Relaxed structures: In0.25Ga0.75As0.6875Sb0.3125/In0.25Al0.5625Ga0.1875As0.625Sb0.375 on InP(001)

Each layer is strained to the substrate's lattice, and an alloy is one quasirandom cell.

Bulk In0.25Al0.5625Ga0.1875As0.625Sb0.375, strained in its (001) plane (9 Al, 10 As, 3 Ga, 4 In and 6 Sb atoms), relaxed in r2SCAN+rVV10:
32
Lattice="8.3226 0 0 0 8.3226 0 0 0 12.001" pbc="T T T"
In 4.217 4.175 0.606
Al 8.255 4.194 0.617
Ga 0.082 8.28 0.641
In 4.044 8.314 0.613
As 6.332 4.3 2.139
Sb 1.992 4.165 2.242
Sb 6.298 8.24 2.184
As 1.988 8.277 2.222
Al 2.026 1.94 3.645
In 6.305 2.217 3.691
Al 2.139 6.336 3.743
Ga 6.197 6.158 3.769
As 4.143 6.178 5.193
Sb 4.059 2.15 5.264
Sb 0.014 6.264 5.314
Sb 0.109 2.039 5.417
Al 4.025 4.283 6.786
Al 0.144 4.183 6.89
In 4.174 8.231 6.876
Al 8.317 8.286 7.003
Sb 6.235 4.167 8.292
As 2.098 4.196 8.351
As 2.004 8.306 8.418
As 6.321 8.304 8.414
Al 2.05 2.102 9.742
Al 6.272 1.989 9.824
Al 2.051 6.234 9.754
Ga 6.292 6.306 9.821
As 4.141 2.071 11.05
As 4.144 6.254 11.036
As 0.014 2.075 11.246
As 0.035 6.239 11.213

A superlattice of the two layers (12 Al, 31 As, 24 Ga, 12 In and 17 Sb atoms), relaxed in r2SCAN:
96
Lattice="8.3226 0 0 0 8.3226 0 0 0 35.759" pbc="T T T"
Ga 4.218 4.267 0.729
Ga 4.204 8.207 0.808
Ga 8.233 4.193 0.923
In 8.275 8.284 0.99
Sb 2.125 4.198 2.302
As 6.169 4.183 2.282
As 2.222 8.277 2.3
As 6.086 8.284 2.399
Ga 2.161 1.97 3.702
Ga 6.146 2.09 3.696
Ga 6.176 6.215 3.758
Ga 2.127 6.345 3.774
As 0.004 2.034 4.94
As 0.009 6.272 5.027
As 4.14 2.054 5.192
As 4.127 6.254 5.198
In 0.125 4.124 6.514
Ga 4.063 4.16 6.513
In 0.015 0.022 6.623
Ga 4.148 8.307 6.608
Sb 6.143 4.216 8.036
As 6.128 8.268 8.032
As 2.201 0.021 8.137
As 2.218 4.128 8.113
Ga 2.154 6.224 9.465
Ga 6.169 6.352 9.511
In 6.085 1.977 9.634
Ga 2.242 2.088 9.57
Sb 8.32 6.21 10.956
Sb 0.095 2.124 11.054
Sb 4.156 6.275 11.166
As 4.064 2.041 11.263
Ga 4.23 4.082 12.634
Ga 8.206 4.186 12.593
In 0.05 8.303 12.746
Ga 4.104 0.069 12.759
As 6.161 0.024 14.146
As 6.247 4.142 14.09
Sb 2.034 4.17 14.08
As 2.153 0.028 14.276
Ga 6.264 2.072 15.533
Ga 6.23 6.256 15.479
Ga 2.031 2.067 15.644
Ga 2.079 6.293 15.591
As 4.176 6.229 16.845
As 4.177 2.112 16.865
As 8.3 6.265 16.932
As 8.278 2.068 17.05
In 4.098 0.001 18.379
In 4.226 4.179 18.437
Al 8.237 4.221 18.364
Ga 0.024 8.27 18.417
As 6.35 4.317 19.935
As 1.991 8.272 19.944
Sb 1.964 4.174 20.007
Sb 6.295 8.239 20.013
Al 2.016 1.931 21.386
In 6.314 2.236 21.48
Al 2.134 6.348 21.499
Ga 6.196 6.152 21.576
Sb 4.046 2.153 23.016
As 4.129 6.176 22.968
Sb 0.025 6.266 23.092
Sb 0.125 2.037 23.187
Al 4.021 4.276 24.552
In 4.171 8.238 24.639
Al 0.152 4.18 24.658
Al 8.321 8.288 24.77
As 2.101 4.191 26.115
Sb 6.237 4.164 26.056
As 2.002 8.307 26.18
As 6.326 8.307 26.175
Al 2.05 2.1 27.499
Al 2.053 6.232 27.505
Al 6.282 1.984 27.592
Ga 6.299 6.309 27.584
As 4.139 2.054 28.796
As 4.139 6.268 28.781
As 0.03 2.08 29.014
As 0.053 6.232 28.977
In 4.218 4.173 30.316
Al 8.27 4.194 30.4
Ga 0.117 8.278 30.4
In 4.011 8.312 30.383
As 6.306 4.303 31.867
Sb 6.305 8.234 31.882
Sb 2.038 4.166 32.004
As 1.986 8.285 32.047
In 6.277 2.198 33.381
Al 2.066 1.976 33.459
Ga 6.177 6.18 33.474
Al 2.171 6.309 33.542
Sb 8.295 6.167 35.004
As 4.199 6.255 34.994
Sb 0.06 2.148 35.115
Sb 4.125 2.052 35.078
